Relaxed point defects in MgCa6O7 (R-3)

Each is one defect in a periodic cell, named by the atoms that it adds and removes. Nearby atoms may have rearranged, and its site needn't be the most stable one. Unless it was free, the lattice is the bulk crystal's, which may come from another functional.

One interstitial Cu atom (Ca36CuMg6O42, charge +1), loosely relaxed in r2SCAN:
85
Lattice="0 -10.2006 -2.7285 -8.834 -5.1003 2.7285 -8.834 0 -8.1856" pbc="T T T"
O -9.432 -8.475 -9.63
O -8.835 -5.112 -9.522
Ca -10.157 -6.66 -8.277
Ca -9.501 -3.178 -8.278
Mg -17.655 -15.281 -8.171
Ca -13.839 -10.935 -8.162
Ca -10.723 -9.852 -8.19
Ca -7.559 -8.757 -8.216
Mg -13.266 -7.664 -8.168
O -14.438 -9.045 -6.883
O -5.648 -9.028 -6.866
O -11.41 -8.014 -6.858
O -8.229 -6.867 -6.872
O -13.823 -5.9 -6.866
O -10.654 -4.745 -6.868
O -7.603 -3.699 -6.874
O -10.059 -1.417 -6.863
O -15.037 -12.408 -6.768
O -8.831 -10.19 -6.801
O -13.221 -2.561 -6.797
O -12.025 -11.365 -6.739
Mg -8.826 -5.103 -6.321
Ca -15.66 -10.583 -5.551
Ca -12.601 -9.468 -5.454
Ca -15.138 -7.27 -5.484
Ca -6.325 -7.26 -5.462
Ca -11.967 -6.2 -5.459
Ca -8.219 -1.836 -5.463
Mg -13.261 -12.74 -5.428
Ca -10.116 -11.627 -5.379
Ca -6.941 -10.544 -5.414
Ca -3.829 -9.469 -5.434
Ca -9.454 -8.36 -5.403
Ca -14.509 -4.02 -5.421
Ca -5.702 -4.003 -5.405
Ca -11.342 -2.94 -5.399
O -11.47 -13.089 -4.098
O -13.86 -10.986 -4.14
O -5.023 -10.993 -4.12
O -13.262 -7.65 -4.073
O -4.439 -7.648 -4.073
O -15.856 -5.479 -4.142
Cu -8.847 -5.09 -4.098
O -8.231 -11.915 -3.966
O -10.648 -9.821 -3.997
O -1.82 -9.844 -4.025
O -7.604 -8.793 -4.02
O -10.13 -6.572 -3.995
O -6.924 -5.476 -4.005
O -12.653 -4.32 -4.017
O -3.844 -4.301 -4.003
O -9.466 -3.234 -3.992
O -6.259 -2.18 -4.024
Ca -9.461 -13.473 -2.677
Ca -6.292 -12.362 -2.693
Ca -12 -11.281 -2.723
Ca -3.147 -11.288 -2.735
Mg -8.85 -10.233 -2.695
Ca -5.677 -9.118 -2.678
Ca -11.378 -8.037 -2.655
Ca -2.537 -8.044 -2.717
Ca -13.91 -5.83 -2.689
Ca -5.031 -5.821 -2.658
Ca -1.91 -4.741 -2.743
Mg -4.386 -2.534 -2.694
Ca -8.153 -7.06 -2.605
Ca -10.883 -4.71 -2.6
Ca -7.486 -3.513 -2.599
O -10.058 -11.599 -1.406
O -7.007 -10.561 -1.389
O -9.433 -8.479 -1.366
O -8.832 -5.092 -1.37
O -5.617 -3.921 -1.371
O -2.605 -2.895 -1.435
O -7.609 -13.909 -1.284
O -3.809 -9.416 -1.293
O -12.073 -6.259 -1.253
O -3.203 -6.28 -1.304
O -6.219 -7.312 -1.249
Ca -8.201 -12.037 -0.02
Ca -7.551 -8.77 0.015
Ca -10.111 -6.53 0.018
Ca -3.785 -4.384 -0.018
Ca -6.925 -5.464 0.051
O -8.236 -6.83 1.409

One interstitial Cu atom (Ca36CuMg6O42, charge +3, atomic moments summing to 1.8 μB), loosely relaxed in r2SCAN:
85
Lattice="0 -10.2006 -2.7285 -8.834 -5.1003 2.7285 -8.834 0 -8.1856" pbc="T T T"
Mg -8.79 -10.141 -10.822
O -9.416 -8.441 -9.606
Ca -13.901 -10.921 -8.172
Ca -10.73 -9.811 -8.21
Ca -7.56 -8.724 -8.203
Mg -13.258 -7.668 -8.181
Ca -10.107 -6.563 -8.151
Ca -9.443 -3.309 -8.109
O -5.601 -9.055 -6.908
O -14.481 -9.041 -6.901
O -11.424 -8.011 -6.851
O -13.844 -5.921 -6.875
O -10.052 -1.376 -6.91
O -15.085 -12.366 -6.762
O -12.039 -11.388 -6.775
O -8.826 -10.177 -6.822
O -7.614 -3.708 -6.757
O -8.257 -6.811 -6.709
O -10.614 -4.765 -6.691
Mg -13.346 -12.682 -5.507
Ca -10.091 -11.602 -5.465
Ca -15.78 -10.556 -5.457
Ca -6.905 -10.597 -5.481
Ca -12.653 -9.508 -5.538
Ca -3.776 -9.473 -5.49
Ca -15.147 -7.286 -5.47
Ca -6.283 -7.295 -5.545
Ca -12.013 -6.205 -5.484
Mg -8.744 -5.008 -5.542
Ca -14.557 -3.992 -5.452
Ca -11.378 -2.864 -5.533
Ca -8.196 -1.794 -5.497
Ca -9.454 -8.381 -5.433
Ca -5.723 -4.03 -5.446
O -4.978 -11.054 -4.21
O -13.845 -11.003 -4.173
O -7.029 -5.467 -4.181
O -9.396 -3.317 -4.218
O -11.42 -13.085 -4.14
O -8.238 -12.006 -4.07
O -7.601 -8.896 -4.057
O -13.274 -7.681 -4.107
O -4.433 -7.673 -4.103
O -15.853 -5.441 -4.145
O -12.721 -4.268 -4.105
O -10.613 -9.877 -4.035
O -1.856 -9.788 -4.006
O -3.855 -4.324 -3.993
O -6.176 -2.212 -4.028
O -10.135 -6.553 -3.89
Ca -10.887 -4.344 -2.964
Mg -8.776 -10.364 -2.851
Ca -7.855 -7.059 -2.859
Ca -6.329 -12.405 -2.754
Ca -11.987 -11.349 -2.76
Ca -11.548 -8.269 -2.787
Ca -13.894 -5.818 -2.757
Ca -7.556 -3.644 -2.781
Ca -9.481 -13.461 -2.691
Ca -3.199 -11.269 -2.691
Ca -5.633 -9.185 -2.728
Ca -2.517 -8.011 -2.685
Ca -4.995 -5.838 -2.686
Ca -1.915 -4.721 -2.721
Mg -4.508 -2.668 -2.625
Cu -10.075 -6.425 -1.996
O -10.031 -11.529 -1.461
O -7.08 -10.536 -1.475
O -11.859 -6.229 -1.452
O -4.451 -12.74 -1.382
O -9.505 -8.138 -1.389
O -8.837 -5.193 -1.37
O -5.669 -3.98 -1.413
O -2.664 -2.939 -1.375
O -7.644 -13.918 -1.326
O -3.824 -9.399 -1.29
O -6.192 -7.323 -1.313
O -3.173 -6.244 -1.308
Ca -8.217 -12.013 -0.025
Ca -7.547 -8.732 -0.007
Ca -3.8 -4.411 0.011
Ca -6.905 -5.501 0.051
Ca -10.123 -6.558 0.459
O -8.85 -10.169 1.347
O -8.208 -6.861 1.473

One interstitial Cu atom (Ca36CuMg6O42, charge -1), loosely relaxed in r2SCAN:
85
Lattice="0 -10.2006 -2.7285 -8.834 -5.1003 2.7285 -8.834 0 -8.1856" pbc="T T T"
O -9.431 -8.528 -9.672
Ca -10.161 -6.693 -8.336
Ca -9.5 -3.153 -8.344
Ca -13.797 -10.952 -8.179
Ca -10.703 -9.874 -8.169
Ca -7.543 -8.798 -8.233
Mg -13.259 -7.661 -8.16
O -8.189 -6.926 -7.109
O -10.692 -4.736 -7.124
O -7.555 -3.668 -7.125
O -14.375 -9.042 -6.919
O -5.66 -9.027 -6.855
O -13.786 -5.892 -6.861
O -14.996 -12.437 -6.81
O -8.833 -10.172 -6.788
O -11.381 -8.007 -6.835
O -13.196 -2.572 -6.794
O -10.044 -1.441 -6.848
O -12.021 -11.357 -6.73
Mg -8.818 -5.107 -6.564
Ca -15.613 -10.6 -5.621
Ca -15.099 -7.26 -5.501
Mg -13.233 -12.766 -5.427
Ca -6.967 -10.548 -5.407
Ca -3.86 -9.463 -5.433
Ca -12.592 -9.444 -5.427
Ca -9.45 -8.244 -5.369
Ca -6.409 -7.205 -5.441
Ca -11.853 -6.158 -5.429
Mg -17.636 -5.094 -5.449
Ca -5.811 -4.05 -5.384
Ca -14.47 -4.034 -5.433
Ca -11.241 -3.003 -5.377
Ca -8.227 -1.941 -5.435
Ca -10.127 -11.571 -5.333
Cu -8.875 -5.09 -4.402
O -15.85 -5.505 -4.151
O -11.511 -13.07 -4.06
O -13.878 -10.976 -4.122
O -5.044 -10.975 -4.089
O -13.273 -7.657 -4.061
O -4.456 -7.651 -4.067
O -1.831 -9.855 -4.028
O -10.666 -9.796 -3.959
O -7.623 -8.777 -4.006
O -12.639 -4.316 -4.005
O -3.876 -4.321 -3.978
O -6.271 -2.186 -4.017
O -8.238 -11.868 -3.906
O -6.871 -5.499 -3.765
O -10.196 -6.621 -3.72
O -9.497 -3.142 -3.735
Ca -9.474 -13.454 -2.671
Ca -6.301 -12.354 -2.69
Ca -12.037 -11.277 -2.695
Ca -3.146 -11.3 -2.727
Mg -8.858 -10.187 -2.681
Ca -5.698 -9.096 -2.675
Ca -2.543 -8.066 -2.734
Ca -13.899 -5.845 -2.69
Ca -1.916 -4.749 -2.725
Mg -4.429 -2.541 -2.687
Ca -11.431 -8.056 -2.607
Ca -8.205 -6.971 -2.597
Ca -5.026 -5.829 -2.629
Ca -10.801 -4.699 -2.592
Ca -7.545 -3.584 -2.604
O -2.634 -2.879 -1.467
O -10.077 -11.601 -1.381
O -6.992 -10.554 -1.365
O -5.614 -3.884 -1.354
O -7.594 -13.905 -1.28
O -3.786 -9.429 -1.307
O -9.426 -8.51 -1.326
O -3.216 -6.327 -1.314
O -8.836 -5.075 -1.258
O -6.194 -7.321 -1.203
O -12.127 -6.26 -1.209
Ca -8.19 -12.047 -0.021
Ca -7.537 -8.756 0.016
Ca -10.133 -6.526 0.004
Ca -6.915 -5.451 0.043
Ca -3.789 -4.383 -0.03
O -8.822 -10.224 1.348
O -8.233 -6.785 1.385

One interstitial Cu atom (Ca36CuMg6O42, atomic moments summing to 0.6 μB), loosely relaxed in r2SCAN:
85
Lattice="0 -10.2006 -2.7285 -8.834 -5.1003 2.7285 -8.834 0 -8.1856" pbc="T T T"
O -9.432 -8.505 -9.652
O -8.83 -5.117 -9.534
Ca -10.167 -6.689 -8.313
Ca -9.508 -3.152 -8.318
Mg -17.646 -15.285 -8.174
Ca -13.816 -10.942 -8.169
Ca -10.714 -9.862 -8.177
Ca -7.551 -8.779 -8.224
Mg -13.268 -7.661 -8.164
O -8.206 -6.908 -7.009
O -10.685 -4.74 -7.01
O -7.573 -3.676 -7.017
O -14.405 -9.042 -6.903
O -5.656 -9.025 -6.858
O -13.8 -5.896 -6.858
O -15.016 -12.427 -6.791
O -8.833 -10.186 -6.794
O -11.389 -8.012 -6.835
O -13.207 -2.565 -6.788
O -10.056 -1.432 -6.844
O -12.018 -11.367 -6.737
Mg -8.821 -5.108 -6.508
Ca -15.624 -10.594 -5.595
Ca -15.117 -7.264 -5.493
Mg -13.239 -12.758 -5.428
Ca -6.954 -10.547 -5.407
Ca -12.595 -9.462 -5.441
Ca -3.848 -9.467 -5.436
Ca -9.442 -8.301 -5.384
Ca -6.373 -7.232 -5.448
Ca -11.909 -6.176 -5.441
Ca -14.487 -4.032 -5.423
Ca -5.762 -4.022 -5.39
Ca -11.29 -2.98 -5.385
Ca -8.222 -1.894 -5.446
Ca -10.122 -11.6 -5.348
Cu -8.859 -5.086 -4.309
O -11.491 -13.085 -4.08
O -13.872 -10.976 -4.123
O -5.034 -10.983 -4.103
O -13.264 -7.655 -4.067
O -4.448 -7.647 -4.076
O -15.857 -5.495 -4.142
O -10.653 -9.802 -3.98
O -1.83 -9.848 -4.026
O -7.612 -8.784 -4.009
O -12.646 -4.318 -4.003
O -3.866 -4.315 -3.992
O -6.269 -2.18 -4.017
O -8.233 -11.895 -3.938
O -6.888 -5.487 -3.865
O -10.168 -6.604 -3.839
O -9.484 -3.182 -3.843
Ca -9.463 -13.46 -2.667
Ca -6.297 -12.361 -2.693
Ca -12.015 -11.276 -2.715
Ca -3.148 -11.293 -2.73
Mg -8.851 -10.208 -2.69
Ca -5.69 -9.101 -2.678
Ca -2.545 -8.055 -2.726
Ca -13.901 -5.839 -2.684
Ca -1.914 -4.739 -2.739
Mg -4.41 -2.539 -2.693
Ca -11.405 -8.048 -2.621
Ca -8.183 -6.994 -2.61
Ca -5.031 -5.826 -2.637
Ca -10.819 -4.709 -2.605
Ca -7.527 -3.566 -2.607
O -2.624 -2.886 -1.45
O -10.072 -11.598 -1.392
O -6.997 -10.558 -1.375
O -9.425 -8.493 -1.351
O -5.617 -3.898 -1.366
O -7.6 -13.907 -1.272
O -3.799 -9.423 -1.298
O -3.211 -6.304 -1.309
O -8.835 -5.083 -1.286
O -6.209 -7.317 -1.221
O -12.094 -6.254 -1.231
Ca -8.2 -12.039 -0.022
Ca -7.548 -8.761 0.013
Ca -10.122 -6.531 0.017
Ca -3.792 -4.382 -0.025
Ca -6.916 -5.454 0.052
O -8.232 -6.804 1.401

One interstitial Cu atom (Ca36CuMg6O42, charge +2, atomic moments summing to 0.9 μB), loosely relaxed in r2SCAN:
85
Lattice="0 -10.2006 -2.7285 -8.834 -5.1003 2.7285 -8.834 0 -8.1856" pbc="T T T"
O -9.431 -8.479 -9.624
O -8.834 -5.111 -9.501
Ca -10.164 -6.665 -8.282
Ca -9.511 -3.161 -8.291
Mg -17.654 -15.272 -8.175
Ca -13.836 -10.932 -8.162
Ca -10.728 -9.856 -8.192
Ca -7.559 -8.756 -8.217
Mg -13.265 -7.67 -8.173
O -14.435 -9.046 -6.881
O -5.652 -9.022 -6.861
O -11.402 -8.012 -6.851
O -13.828 -5.898 -6.874
O -10.665 -4.738 -6.858
O -7.599 -3.686 -6.866
O -10.056 -1.422 -6.853
O -15.037 -12.409 -6.764
O -8.836 -10.212 -6.794
O -8.235 -6.857 -6.839
O -13.224 -2.561 -6.793
O -12.009 -11.383 -6.732
Mg -8.835 -5.077 -6.372
Ca -15.65 -10.585 -5.55
Ca -12.599 -9.469 -5.462
Ca -15.136 -7.265 -5.491
Ca -6.308 -7.271 -5.477
Ca -12.002 -6.199 -5.483
Ca -8.206 -1.823 -5.48
Mg -13.263 -12.738 -5.437
Ca -10.118 -11.627 -5.371
Ca -6.932 -10.538 -5.41
Ca -3.833 -9.464 -5.423
Ca -9.455 -8.382 -5.418
Ca -14.519 -4.017 -5.422
Ca -5.68 -3.979 -5.425
Ca -11.362 -2.936 -5.42
O -11.465 -13.082 -4.102
O -13.858 -10.978 -4.133
O -5.022 -10.99 -4.118
O -13.249 -7.645 -4.072
O -4.454 -7.63 -4.068
O -15.858 -5.478 -4.139
Cu -8.819 -5.192 -4.086
O -8.238 -11.918 -3.977
O -10.644 -9.816 -4.002
O -1.823 -9.841 -4.029
O -7.606 -8.768 -4.022
O -10.122 -6.502 -4.018
O -6.982 -5.414 -4.03
O -12.65 -4.315 -4.021
O -3.849 -4.301 -4.005
O -9.418 -3.395 -4.035
O -6.263 -2.177 -4.028
Ca -9.463 -13.469 -2.669
Ca -6.289 -12.358 -2.686
Ca -11.998 -11.28 -2.717
Ca -3.147 -11.287 -2.732
Mg -8.853 -10.244 -2.688
Ca -5.668 -9.129 -2.677
Ca -2.532 -8.04 -2.716
Ca -13.91 -5.817 -2.691
Ca -1.908 -4.743 -2.735
Mg -4.387 -2.527 -2.69
Ca -11.389 -8.045 -2.643
Ca -5.02 -5.817 -2.649
Ca -10.924 -4.702 -2.566
Ca -7.464 -3.483 -2.569
Ca -8.116 -7.125 -2.519
O -10.057 -11.595 -1.409
O -7.016 -10.557 -1.392
O -9.442 -8.483 -1.365
O -8.832 -5.105 -1.416
O -5.614 -3.923 -1.377
O -2.612 -2.891 -1.439
O -7.613 -13.908 -1.29
O -3.808 -9.41 -1.292
O -12.072 -6.256 -1.257
O -3.209 -6.274 -1.307
O -6.213 -7.313 -1.247
Ca -8.206 -12.038 -0.017
Ca -7.549 -8.784 0.037
Ca -10.116 -6.53 0.028
Ca -3.788 -4.376 -0.02
Ca -6.923 -5.459 0.055
O -8.234 -6.826 1.403
